Relaxed crystal structures

La3SiO (Pnma), relaxed in r2SCAN:
{"group": "Pnma", "cell": {"a": 7.761, "b": 9.722, "c": 6.721}, "sites": [["La", "4c", 0.4707, 0.25, 0.1151], ["La", "8d", 0.3025, 0.0553, 0.6633], ["Si", "4c", 0.1085, 0.25, 0.9504], ["O", "4b", 0, 0, 0.5]]}

Sc3ON (Fddd), relaxed in r2SCAN:
{"group": "Fddd", "origin": 2, "cell": {"a": 9.105, "b": 6.359, "c": 19.06}, "sites": [["Sc", "16f", 0.125, 0.3635, 0.125], ["Sc", "32h", 0.1145, 0.3808, 0.4567], ["N", "16g", 0.125, 0.125, 0.0415], ["O", "16g", 0.125, 0.125, 0.3752]]}

La3RhO (Pnma), relaxed in r2SCAN:
{"group": "Pnma", "cell": {"a": 7.073, "b": 10.073, "c": 6.754}, "sites": [["La", "4c", 0.4531, 0.25, 0.1083], ["La", "8d", 0.3251, 0.0574, 0.6829], ["Rh", "4c", 0.0952, 0.25, 0.9581], ["O", "4b", 0, 0, 0.5]]}

La3IrO (Pnma), relaxed in r2SCAN:
{"group": "Pnma", "cell": {"a": 7.131, "b": 10.008, "c": 6.76}, "sites": [["La", "4c", 0.455, 0.25, 0.1084], ["La", "8d", 0.3233, 0.0578, 0.6843], ["Ir", "4c", 0.0926, 0.25, 0.9575], ["O", "4b", 0, 0, 0.5]]}

Y3RhO (Pnma), relaxed in r2SCAN:
{"group": "Pnma", "cell": {"a": 6.746, "b": 9.337, "c": 6.464}, "sites": [["Y", "4c", 0.4628, 0.25, 0.099], ["Y", "8d", 0.3105, 0.0524, 0.6891], ["Rh", "4c", 0.0712, 0.25, 0.9762], ["O", "4b", 0, 0, 0.5]]}

Y3CoO (Pnma), relaxed in r2SCAN:
{"group": "Pnma", "cell": {"a": 6.68, "b": 9.282, "c": 6.362}, "sites": [["Y", "4c", 0.4586, 0.25, 0.1084], ["Y", "8d", 0.311, 0.0568, 0.6894], ["Co", "4c", 0.076, 0.25, 0.9731], ["O", "4b", 0, 0, 0.5]]}

Y3RuO (Pnma), relaxed in r2SCAN:
{"group": "Pnma", "cell": {"a": 6.802, "b": 9.153, "c": 6.502}, "sites": [["Y", "4c", 0.4558, 0.25, 0.0966], ["Y", "8d", 0.3156, 0.0537, 0.6864], ["Ru", "4c", 0.0744, 0.25, 0.9799], ["O", "4b", 0, 0, 0.5]]}

La3NiO (Pnma), relaxed in r2SCAN:
{"group": "Pnma", "cell": {"a": 7.02, "b": 10.032, "c": 6.67}, "sites": [["La", "4c", 0.4604, 0.25, 0.1226], ["La", "8d", 0.3154, 0.0626, 0.6856], ["Ni", "4c", 0.0904, 0.25, 0.9534], ["O", "4b", 0, 0, 0.5]]}

La3CuO (Pnma), relaxed in r2SCAN:
{"group": "Pnma", "cell": {"a": 7.235, "b": 10.101, "c": 6.687}, "sites": [["La", "4c", 0.4778, 0.25, 0.1259], ["La", "8d", 0.2975, 0.0562, 0.6948], ["Cu", "4c", 0.081, 0.25, 0.9456], ["O", "4b", 0, 0, 0.5]]}

La3CoO (Pnma), relaxed in r2SCAN:
{"group": "Pnma", "cell": {"a": 6.874, "b": 10.013, "c": 6.695}, "sites": [["La", "4c", 0.4314, 0.25, 0.105], ["La", "8d", 0.3314, 0.0608, 0.6772], ["Co", "4c", 0.1058, 0.25, 0.9698], ["O", "4b", 0, 0, 0.5]]}

Y3RhO (Cmcm), relaxed in r2SCAN:
{"group": "Cmcm", "cell": {"a": 3.664, "b": 12.139, "c": 9.134}, "sites": [["Y", "4c", 0, 0.0655, 0.25], ["Y", "8f", 0, 0.3666, 0.0657], ["Rh", "4c", 0, 0.7444, 0.25], ["O", "4a", 0, 0, 0]]}

Y3RhO (I4/mcm), relaxed in r2SCAN:
{"group": "I4/mcm", "cell": {"a": 6.612, "c": 9.26}, "sites": [["Y", "4a", 0, 0, 0.25], ["Y", "8h", 0.1814, 0.6814, 0], ["Rh", "4b", 0, 0.5, 0.25], ["O", "4c", 0, 0, 0]]}
